Relaxed surfaces of YSc2Sn (Cmcm)

Miller indices refer to the conventional cell with roughly a = 4.5 Å, b = 21.8 Å, c = 4.5 Å. A slab's termination, or an adsorbate's site, needn't be the most stable one. Unless it was free, the lattice is the bulk crystal's, which may come from another functional.

A (131) slab (32 Sc, 16 Sn and 16 Y atoms), relaxed in r2SCAN:
64
Lattice="11.7545 0 0 -1.7898 12.4531 0 0 0 25.4773" pbc="T T F"
Sn 0.508 2.598 7.667
Sn -0.387 8.824 7.667
Y 0.64 5.776 8.082
Y -0.255 12.002 8.082
Sc 10.017 0.667 8.185
Sc 9.122 6.893 8.185
Sc 9.514 3.764 8.294
Sc 8.619 9.99 8.294
Sc 6.884 1.901 8.65
Sc 5.989 8.128 8.65
Sc 6.333 4.929 8.676
Sc 5.438 11.156 8.676
Y 3.344 3.009 9
Y 2.449 9.236 9
Sn 3.582 6.209 9.122
Sn 2.687 12.435 9.122
Sn 10.538 5.564 10.572
Sn 9.643 11.791 10.572
Y -0.166 2.545 10.802
Y -1.061 8.772 10.802
Sc 8.651 0.578 11.028
Sc 7.756 6.804 11.028
Sc 8.096 3.678 11.061
Sc 7.201 9.904 11.061
Sc 5.505 1.742 11.463
Sc 4.61 7.969 11.463
Sc 5.13 4.876 11.566
Sc 4.235 11.102 11.566
Y 1.714 5.989 11.803
Y 0.819 12.216 11.803
Sn 2.742 2.966 12.099
Sn 1.847 9.193 12.099
Sn 9.704 2.332 13.378
Sn 8.809 8.558 13.378
Y 9.837 5.535 13.675
Y 8.942 11.761 13.675
Sc 7.316 0.422 13.912
Sc 6.421 6.648 13.912
Sc 6.941 3.556 14.014
Sc 6.046 9.782 14.014
Sc 4.35 1.62 14.416
Sc 3.795 4.72 14.449
Sc 3.455 7.846 14.416
Sc 2.9 10.946 14.449
Y 0.857 2.752 14.676
Y -0.038 8.979 14.676
Sn 1.013 5.96 14.906
Sn 0.118 12.186 14.906
Sn 7.969 5.316 16.356
Sn 7.074 11.542 16.356
Y 9.102 2.288 16.477
Y 8.207 8.515 16.477
Sc 6.113 0.368 16.801
Sc 5.561 3.396 16.828
Sc 5.218 6.595 16.801
Sc 4.666 9.623 16.828
Sc 2.932 1.534 17.183
Sc 2.037 7.761 17.183
Sc 2.428 4.631 17.292
Sc 1.534 10.858 17.292
Y 10.911 5.749 17.395
Y 10.016 11.975 17.395
Sn 0.183 2.7 17.81
Sn -0.712 8.927 17.81

A (010) slab (8 Sc, 4 Sn and 4 Y atoms), relaxed in r2SCAN:
16
Lattice="4.4944 0 0 0 8.8025 0 0 0 23.3757" pbc="T T F"
Y 1.124 4.4 7.767
Y 1.124 8.801 7.767
Sn 3.371 2.203 8.242
Sn 3.371 6.604 8.242
Sc 1.124 2.2 10.421
Sc 1.124 6.601 10.421
Sc 3.371 0.001 10.497
Sc 3.371 4.402 10.497
Sc 1.124 0.003 12.878
Sc 1.124 4.404 12.878
Sc 3.371 2.205 12.955
Sc 3.371 6.606 12.955
Sn 1.124 2.203 15.134
Sn 1.124 6.604 15.134
Y 3.371 0.005 15.609
Y 3.371 4.407 15.609

A (001) slab (24 Sc, 12 Sn and 12 Y atoms), relaxed in r2SCAN:
48
Lattice="8.8025 0 0 -2.1996 10.6362 0 0 0 26.536" pbc="T T F"
Sc 2.201 1.298 7.622
Sc 6.603 1.298 7.622
Sc 2.201 9.143 7.632
Sc 6.602 9.143 7.632
Y 0.003 4.052 7.747
Y 4.404 4.052 7.747
Sn 0.001 7.183 7.761
Sn 4.402 7.183 7.761
Sc 0 1.073 9.798
Sc 4.401 1.073 9.798
Sn 2.202 3.338 9.854
Sn 6.603 3.338 9.854
Sc 0.001 9.326 9.854
Sc 4.402 9.326 9.854
Y 2.201 6.561 9.972
Y 6.603 6.561 9.972
Sc 2.201 1.26 12.1
Sc 6.602 1.26 12.1
Y 0.001 4.023 12.116
Y 4.403 4.023 12.116
Sc 2.202 9.465 12.146
Sc 6.603 9.465 12.146
Sn -0.001 7.252 12.204
Sn 4.401 7.252 12.204
Sn 2.202 3.384 14.332
Sn 6.603 3.384 14.332
Sc 0 1.171 14.39
Sc 4.401 1.171 14.39
Y 2.2 6.613 14.42
Y 6.602 6.613 14.42
Sc 0.001 9.376 14.436
Sc 4.402 9.376 14.436
Y 0 4.076 16.564
Y 4.402 4.076 16.564
Sc 2.201 1.31 16.682
Sc 6.602 1.31 16.682
Sn 0 7.298 16.682
Sn 4.401 7.298 16.682
Sc 2.202 9.563 16.738
Sc 6.603 9.563 16.738
Sn 2.201 3.453 18.775
Sn 6.602 3.453 18.775
Y 2.199 6.584 18.789
Y 6.6 6.584 18.789
Sc 0 1.493 18.904
Sc 4.402 1.493 18.904
Sc 0 9.338 18.914
Sc 4.401 9.338 18.914

A (171) slab (40 Sc, 20 Sn and 20 Y atoms), relaxed in r2SCAN:
80
Lattice="12.581 0 0 -4.4865 15.3051 0 0 0 26.5702" pbc="T T F"
Y -3.9 13.774 7.867
Y 2.391 13.774 7.867
Sn -0.747 14.22 8.097
Sn 5.543 14.22 8.097
Sc 5.387 1.439 8.631
Sc 11.677 1.439 8.631
Sc 2.185 1.529 8.672
Sc 8.475 1.529 8.672
Sc 3.839 4.356 9.3
Sc 10.13 4.356 9.3
Sc 0.69 4.286 9.364
Sc 6.98 4.286 9.364
Sn 2.242 6.883 9.685
Sn 8.533 6.883 9.685
Y -0.799 11.557 9.86
Y 5.492 11.557 9.86
Sn 2.344 11.909 10.285
Sn 8.635 11.909 10.285
Y -0.886 7.204 10.354
Y 5.405 7.204 10.354
Sc -2.338 14.501 10.751
Sc 3.953 14.501 10.751
Sc 0.792 14.551 10.835
Sc 7.083 14.551 10.835
Sc 0.6 1.984 11.442
Sc 6.891 1.984 11.442
Sc 3.749 2.069 11.486
Sc 10.039 2.069 11.486
Y 2.268 9.145 11.858
Y 8.559 9.145 11.858
Sn -0.93 4.601 11.983
Sn 5.36 4.601 11.983
Y 2.212 5.127 12.359
Y 8.502 5.127 12.359
Sn -0.874 9.599 12.387
Sn 5.416 9.599 12.387
Sc 0.736 12.197 12.89
Sc 7.027 12.197 12.89
Sc -2.4 12.263 12.95
Sc 3.89 12.263 12.95
Sc -0.808 15.04 13.621
Sc 5.482 15.04 13.621
Sc -3.944 15.106 13.68
Sc 2.346 15.106 13.68
Sn 2.153 2.399 14.183
Sn 8.443 2.399 14.183
Y -0.933 6.871 14.211
Y 5.357 6.871 14.211
Sn 2.209 7.397 14.587
Sn 8.499 7.397 14.587
Y 5.301 2.854 14.713
Y 11.591 2.854 14.713
Sc -2.471 9.929 15.084
Sc 3.82 9.929 15.084
Sc 0.678 10.014 15.129
Sc 6.968 10.014 15.129
Sc 2.29 12.753 15.736
Sc 8.581 12.753 15.736
Sc -0.87 12.803 15.819
Sc 5.42 12.803 15.819
Y 2.164 4.794 16.217
Y 8.455 4.794 16.217
Sn 5.225 0.089 16.285
Sn 11.515 0.089 16.285
Y 2.077 0.442 16.71
Y 8.368 0.442 16.71
Sn -0.964 5.116 16.885
Sn 5.327 5.116 16.885
Sc 0.588 7.712 17.206
Sc 6.879 7.712 17.206
Sc 3.73 7.642 17.27
Sc 10.02 7.642 17.27
Sc -0.906 10.469 17.898
Sc 5.384 10.469 17.898
Sc 2.182 10.559 17.94
Sc 8.473 10.559 17.94
Sn -2.461 13.083 18.473
Sn 3.83 13.083 18.473
Y 0.692 13.529 18.703
Y 6.982 13.529 18.703

A (132) slab (24 Sc, 12 Sn and 12 Y atoms, net moment 8.6 μB), relaxed in r2SCAN:
48
Lattice="9.8835 0 0 -4.0028 11.0519 0 0 0 26.935" pbc="T T F"
Sn 4.249 7.273 7.743
Sc 6.353 9.295 8.061
Sc 2.58 1.167 8.418
Y 4.352 4.367 8.746
Sc 3.378 9.759 8.968
Y 1.452 6.84 9.058
Sc 9.398 1.238 9.247
Sn 1.384 3.699 9.514
Sn -1.517 7.767 9.587
Sc 0.406 10.075 10.035
Sc 6.314 1.723 10.203
Y -1.548 4.707 10.481
Y 5.338 7.437 10.798
Sc -2.535 10.358 10.858
Sc 3.382 1.875 11.209
Sn 5.392 4.323 11.595
Sn 2.399 8.369 11.588
Sc 4.342 10.768 11.819
Sc 0.427 2.29 12.104
Y 2.37 5.238 12.323
Y -0.595 7.956 12.65
Sc 1.371 10.933 12.877
Sc 7.346 2.475 13.15
Sn 6.308 8.926 13.448
Sn -0.595 4.844 13.487
Sc 2.37 0.244 13.785
Sc 4.342 2.838 14.058
Y 6.307 5.814 14.285
Y 3.343 8.532 14.612
Sc 9.289 0.429 14.831
Sc 1.371 3.003 15.116
Sn 3.314 5.402 15.347
Sn 0.321 9.448 15.34
Sc 6.334 0.843 15.726
Sc 8.248 3.413 16.077
Y 0.375 6.334 16.137
Y -2.622 9.064 16.454
Sc 3.402 0.996 16.732
Sc 5.307 3.696 16.9
Sn 7.23 6.003 17.348
Sn 4.328 10.072 17.421
Sc 0.318 1.481 17.688
Y 4.261 6.931 17.877
Sc 2.334 4.012 17.967
Y 1.361 9.403 18.189
Sc 7.136 1.552 18.517
Sc -0.64 4.476 18.874
Sn 1.464 6.498 19.192

A (152) slab (24 Sc, 12 Sn and 12 Y atoms, net moment 7.9 μB), relaxed in r2SCAN:
48
Lattice="9.8835 0 0 0.0848 11.7541 0 0 0 26.3511" pbc="T T F"
Y 0.205 4.171 8.121
Sn 7.315 3.006 8.234
Sc 1.573 9.68 8.244
Sc 9.331 0.714 8.339
Sn 0.411 7.082 8.967
Sc 8.421 9.476 9.052
Sc 6.337 0.325 9.164
Y 4.499 3.239 9.674
Y 7.408 5.858 9.807
Sc 5.398 8.947 9.835
Sn 1.505 2.172 9.979
Sc 3.485 11.566 10.115
Sn 4.419 6.149 10.808
Sc 2.461 8.506 10.9
Sc 0.535 11.114 10.952
Y 8.369 2.417 11.266
Y 1.367 5.109 11.449
Sc 9.354 8.064 11.742
Sc 7.39 10.694 11.799
Sn 5.396 1.354 11.932
Sn 8.334 5.306 12.725
Sc 6.352 7.734 12.668
Sc 4.441 10.375 12.825
Y 2.379 1.538 13.059
Y 5.378 4.252 13.292
Sc 3.401 7.17 13.526
Sn 9.306 0.485 13.626
Sc 1.49 9.812 13.683
Sn 2.36 4.437 14.419
Sc 0.451 6.851 14.552
Sc 8.371 9.481 14.609
Y 6.389 0.682 14.902
Y 9.272 3.374 15.085
Sc 7.306 6.431 15.399
Sc 5.381 9.039 15.451
Sn 3.423 11.396 15.543
Sc 4.356 5.979 16.236
Sn 6.252 3.619 16.372
Sc 2.443 8.598 16.516
Y 0.434 11.687 16.544
Y 3.257 2.552 16.677
Sc 1.419 5.466 17.187
Sc 9.304 8.069 17.299
Sn 7.431 10.463 17.384
Sc 8.309 5.077 18.012
Sn 0.442 2.785 18.117
Sc 6.268 7.865 18.108
Y 7.552 1.619 18.23

A (310) slab (32 Sc, 16 Sn and 16 Y atoms, net moment 1.2 μB), relaxed in r2SCAN with the first 24 atoms held:
64
Lattice="4.4944 0 0 0 31.9847 0 0 0 26.8116" pbc="T T F"
Sc 3.371 19.494 11.302
Sc 1.124 22.04 11.478
Sn 3.371 24.161 11.624
Y 3.371 27.35 11.844
Sc 1.124 30.21 12.041
Sc 3.371 0.562 12.203
Y 1.124 3.422 12.4
Sn 1.124 6.611 12.62
Sc 3.371 8.731 12.765
Sc 1.124 11.278 12.942
Sn 3.371 13.398 13.087
Y 3.371 16.587 13.307
Sc 1.124 19.447 13.504
Sc 3.371 21.784 13.667
Y 1.124 24.644 13.864
Sn 1.124 27.833 14.083
Sc 3.371 29.953 14.229
Sc 1.124 0.515 14.406
Sn 3.371 2.636 14.551
Y 3.371 5.825 14.771
Sc 1.124 8.684 14.968
Sc 3.371 11.021 15.13
Y 1.124 13.881 15.327
Sn 1.124 17.07 15.547
Sc 1.124 30.509 7.728
Sc 3.371 0.913 7.857
Y 1.124 3.744 8.099
Sn 1.124 6.884 8.332
Sc 3.371 8.83 8.318
Sc 1.124 11.767 8.498
Sn 3.371 13.689 8.755
Y 3.371 16.822 9.028
Sc 1.124 19.652 9.161
Sc 3.371 22.179 9.337
Y 1.124 24.99 9.604
Sn 1.124 28.172 9.654
Sc 3.371 30.203 9.832
Sc 1.124 0.764 10.002
Sn 3.371 2.908 10.132
Y 3.371 6.101 10.414
Sc 1.124 9.033 10.495
Sc 3.371 11.306 10.641
Y 1.124 14.17 10.955
Sn 1.124 17.369 11.153
Sc 3.371 19.243 15.71
Sc 1.124 21.667 15.879
Sn 3.371 23.834 16.018
Y 3.371 27.034 16.199
Sc 1.124 29.891 16.513
Sc 3.371 0.177 16.647
Y 1.124 3.123 16.73
Sn 1.124 6.412 17.103
Sc 3.371 8.435 17.15
Sc 1.124 11.155 17.319
Sn 3.371 13.076 17.415
Y 3.371 16.224 17.573
Sc 1.124 19.035 17.847
Sc 3.371 21.57 18.025
Y 1.124 24.387 18.137
Sn 1.124 27.513 18.397
Sc 3.371 29.433 18.648
Y 3.371 5.19 18.749
Sc 1.124 0.316 18.821
Sn 3.371 2.2 18.882

A (021) slab (24 Sc, 12 Sn and 12 Y atoms), relaxed in r2SCAN:
48
Lattice="8.8025 0 0 -2.1996 11.5468 0 0 0 26.6466" pbc="T T F"
Sc 0.006 9.842 7.718
Sc 4.407 9.842 7.718
Y 0.009 4.27 8.181
Y 4.411 4.27 8.181
Sc 0.01 0.584 8.621
Sc 4.411 0.584 8.621
Sn -0.006 7.168 8.938
Sn 4.395 7.168 8.938
Sn 2.211 2.54 9.3
Sn 6.612 2.54 9.3
Sc 2.197 9.109 9.807
Sc 6.598 9.109 9.807
Sc 0.003 11.313 10.656
Sc 4.405 11.313 10.656
Y 2.198 5.576 10.813
Y 6.599 5.576 10.813
Y 0.005 2.423 11.711
Y 4.406 2.423 11.711
Sc -0.001 8.144 11.819
Sc 4.4 8.144 11.819
Sc 2.205 10.463 12.728
Sc 6.606 10.463 12.728
Sn -0.004 5.322 13.127
Sn 4.397 5.322 13.127
Sn 2.206 0.977 13.52
Sn 6.607 0.977 13.52
Sc 2.199 7.382 13.918
Sc 6.6 7.382 13.918
Sc 0.003 9.701 14.827
Sc 4.404 9.701 14.827
Y 2.197 3.876 14.936
Y 6.598 3.876 14.936
Y 0.004 0.723 15.834
Y 4.405 0.723 15.834
Sc -0.001 6.533 15.99
Sc 4.4 6.533 15.99
Sc 2.207 8.736 16.839
Sc 6.608 8.736 16.839
Sn -0.009 3.758 17.347
Sn 4.392 3.758 17.347
Sn 0.008 10.677 17.709
Sn 4.409 10.677 17.709
Sc 2.192 5.715 18.025
Sc 6.593 5.715 18.025
Y 2.192 2.028 18.466
Y 6.594 2.028 18.466
Sc -0.004 8.004 18.929
Sc 4.397 8.004 18.929

A (310) slab (32 Sc, 16 Sn and 16 Y atoms, net moment 6.1 μB), relaxed in r2SCAN with the first 24 atoms held:
64
Lattice="4.4944 0 0 0 31.9847 0 0 0 26.7889" pbc="T T F"
Y 3.371 6.128 11.265
Sc 1.124 8.988 11.462
Sc 3.371 11.325 11.624
Y 1.124 14.184 11.821
Sn 1.124 17.373 12.041
Sc 3.371 19.494 12.186
Sc 1.124 22.04 12.363
Sn 3.371 24.161 12.508
Y 3.371 27.35 12.728
Sc 1.124 30.21 12.925
Sc 3.371 0.562 13.087
Y 1.124 3.422 13.285
Sn 1.124 6.611 13.504
Sc 3.371 8.731 13.65
Sc 1.124 11.278 13.827
Sn 3.371 13.398 13.972
Y 3.371 16.587 14.192
Sc 1.124 19.447 14.389
Sc 3.371 21.784 14.551
Y 1.124 24.644 14.748
Sn 1.124 27.833 14.968
Sc 3.371 29.953 15.113
Sc 1.124 0.515 15.29
Sn 3.371 2.636 15.436
Sn 1.124 17.95 7.652
Sc 3.371 19.771 7.774
Sc 1.124 22.534 7.988
Sn 3.371 24.454 8.208
Y 3.371 27.597 8.461
Sc 1.124 30.417 8.556
Sc 3.371 0.972 8.732
Y 1.124 3.783 9.016
Sn 1.124 6.94 9.185
Sc 3.371 8.859 9.256
Sc 1.124 11.736 9.457
Y 3.371 16.867 9.648
Sn 3.371 13.635 9.688
Sc 1.124 19.777 9.964
Sc 3.371 22.12 10.124
Y 1.124 24.973 10.402
Sn 1.124 28.17 10.568
Sc 3.371 30.324 10.706
Sc 1.124 0.766 10.874
Sn 3.371 2.93 11.038
Y 3.371 5.834 15.633
Sc 1.124 8.702 15.941
Sc 3.371 10.99 16.095
Y 1.124 13.893 16.184
Sn 1.124 17.095 16.459
Sc 3.371 19.264 16.619
Sc 1.124 21.683 16.771
Sn 3.371 23.819 16.832
Y 3.371 27.005 17.062
Sc 1.124 29.82 17.266
Sc 3.371 0.353 17.426
Y 1.124 3.185 17.56
Sn 1.124 6.319 17.826
Sc 3.371 8.243 18.082
Sc 1.124 11.161 18.273
Sn 3.371 13.094 18.287
Y 3.371 16.235 18.467
Sc 1.124 19.056 18.766
Y 1.124 24.473 18.848
Sc 3.371 21.643 18.916

A (310) slab (32 Sc, 16 Sn and 16 Y atoms), relaxed in r2SCAN:
64
Lattice="4.4944 0 0 0 31.9847 0 0 0 26.8465" pbc="T T F"
Sc 3.371 12.276 7.589
Y 1.124 14.902 7.969
Sn 1.124 18.005 8.258
Sc 3.371 19.931 8.252
Sc 1.124 22.807 8.426
Sn 3.371 24.729 8.666
Y 3.371 27.858 8.91
Sc 1.124 30.678 9
Sc 3.371 1.238 9.153
Y 1.124 4.058 9.396
Sc 3.371 9.183 9.44
Sn 1.124 7.201 9.506
Sc 1.124 11.828 9.706
Sn 3.371 14.019 9.959
Y 3.371 17.212 10.355
Sc 1.124 20.092 10.436
Sc 3.371 22.364 10.559
Y 1.124 25.223 10.863
Sn 1.124 28.429 11.023
Sc 3.371 30.608 11.143
Sc 1.124 1.054 11.291
Sn 3.371 3.236 11.431
Y 3.371 6.447 11.632
Sc 1.124 9.229 11.721
Sc 3.371 11.553 11.859
Y 1.124 14.509 12.187
Sn 1.124 17.734 12.595
Sc 3.371 19.801 12.721
Sc 1.124 22.343 12.849
Sn 3.371 24.407 12.983
Y 3.371 27.626 13.176
Sc 1.124 30.488 13.354
Sc 3.371 0.891 13.495
Y 1.124 3.753 13.672
Sn 1.124 6.971 13.864
Sc 3.371 9.035 13.997
Sc 1.124 11.575 14.126
Sn 3.371 13.643 14.251
Y 3.371 16.867 14.658
Sc 1.124 19.825 14.986
Sc 3.371 22.149 15.125
Y 1.124 24.93 15.216
Sn 1.124 28.142 15.418
Sc 3.371 30.325 15.558
Sc 1.124 0.771 15.706
Sn 3.371 2.95 15.826
Y 3.371 6.155 15.985
Sc 1.124 9.014 16.289
Sc 3.371 11.286 16.411
Y 1.124 14.164 16.491
Sn 1.124 17.358 16.886
Sc 3.371 19.548 17.138
Sn 3.371 24.177 17.341
Sc 1.124 22.194 17.407
Y 3.371 27.321 17.453
Sc 1.124 30.14 17.696
Sc 3.371 0.7 17.849
Y 1.124 3.52 17.938
Sn 1.124 6.648 18.182
Sc 3.371 8.571 18.422
Sc 1.124 11.447 18.596
Sn 3.371 13.373 18.589
Y 3.371 16.475 18.876
Sc 1.124 19.101 19.256

A (110) slab (16 Sc, 8 Sn and 8 Y atoms, net moment 1.6 μB), relaxed in r2SCAN with the first 16 atoms held:
32
Lattice="4.4944 0 0 0 10.8613 0 0 0 31.9592" pbc="T T F"
Sc 3.371 3.821 11.96
Sc 1.124 1.527 12.434
Y 3.371 9.581 13.015
Sn 3.371 6.451 13.662
Sc 1.124 4.369 14.094
Sc 3.371 1.87 14.61
Sn 1.124 10.65 15.041
Y 1.124 7.519 15.689
Sc 3.371 4.712 16.27
Sc 1.124 2.418 16.744
Y 3.371 10.472 17.325
Sn 3.371 7.342 17.972
Sc 1.124 5.261 18.404
Sc 3.371 2.761 18.92
Sn 1.124 0.68 19.351
Y 1.124 8.411 19.999
Sc 3.371 2.952 7.733
Sc 1.124 0.589 8.184
Y 3.371 8.69 8.816
Sn 3.371 5.531 9.325
Sc 1.124 3.525 9.781
Sc 3.371 1.04 10.284
Sn 1.124 9.775 10.716
Y 1.124 6.636 11.367
Sc 3.371 5.517 20.625
Sc 1.124 3.304 21.085
Y 3.371 0.46 21.569
Sn 3.371 8.123 22.367
Sc 1.124 6.132 22.725
Sc 3.371 3.485 23.254
Sn 1.124 1.637 23.606
Y 1.124 9.524 23.876

A (350) slab (32 Sc, 16 Sn and 16 Y atoms, net moment 3.9 μB), relaxed in r2SCAN:
64
Lattice="4.4944 0 0 0 33.7535 0 0 0 28.5466" pbc="T T F"
Sc 1.124 31.269 7.743
Y 1.124 25.55 8.431
Sc 3.371 33.483 8.534
Sn 1.124 28.525 8.968
Sc 1.124 22.013 9.166
Y 1.124 2.341 9.464
Sn 3.371 23.906 9.659
Sc 3.371 30.389 9.695
Sc 1.124 18.932 10.401
Sn 1.124 5.25 10.519
Sc 1.124 32.775 10.56
Y 3.371 27.025 10.879
Sc 3.371 7.122 10.986
Sc 3.371 21.112 11.144
Sn 3.371 1.045 11.251
Y 1.124 13.385 11.253
Sc 1.124 9.725 11.806
Sc 1.124 29.761 11.802
Sn 1.124 16.276 11.988
Y 1.124 23.993 12.017
Sn 3.371 11.677 12.332
Y 3.371 4.01 12.4
Sc 3.371 18.107 12.544
Sc 3.371 31.985 12.591
Sc 1.124 6.708 13.143
Sc 1.124 20.605 13.218
Sn 1.124 26.976 13.168
Y 1.124 0.966 13.595
Sc 3.371 8.857 13.785
Y 3.371 14.808 13.845
Sn 3.371 22.615 13.834
Sc 3.371 28.951 13.85
Sn 1.124 3.962 14.713
Y 1.124 11.769 14.702
Sc 1.124 31.38 14.696
Sc 1.124 17.721 14.761
Y 3.371 25.612 14.951
Sc 3.371 5.973 15.329
Sc 3.371 19.87 15.403
Sn 3.371 33.355 15.378
Sc 1.124 8.471 16.002
Sc 1.124 28.347 15.955
Y 1.124 22.568 16.147
Sn 1.124 14.901 16.215
Y 3.371 2.585 16.529
Sn 3.371 10.302 16.559
Sc 3.371 16.853 16.741
Sc 3.371 30.57 16.745
Y 3.371 13.193 17.294
Sn 1.124 25.533 17.296
Sc 1.124 5.465 17.403
Sc 1.124 19.456 17.56
Y 1.124 33.307 17.667
Sn 3.371 21.328 18.027
Sc 3.371 27.556 17.986
Sc 3.371 7.646 18.146
Sn 1.124 2.672 18.888
Sc 1.124 29.942 18.852
Y 3.371 24.237 19.083
Sc 3.371 4.565 19.381
Sn 3.371 31.806 19.578
Sc 1.124 26.848 20.012
Y 3.371 1.028 20.116
Sc 3.371 29.063 20.804
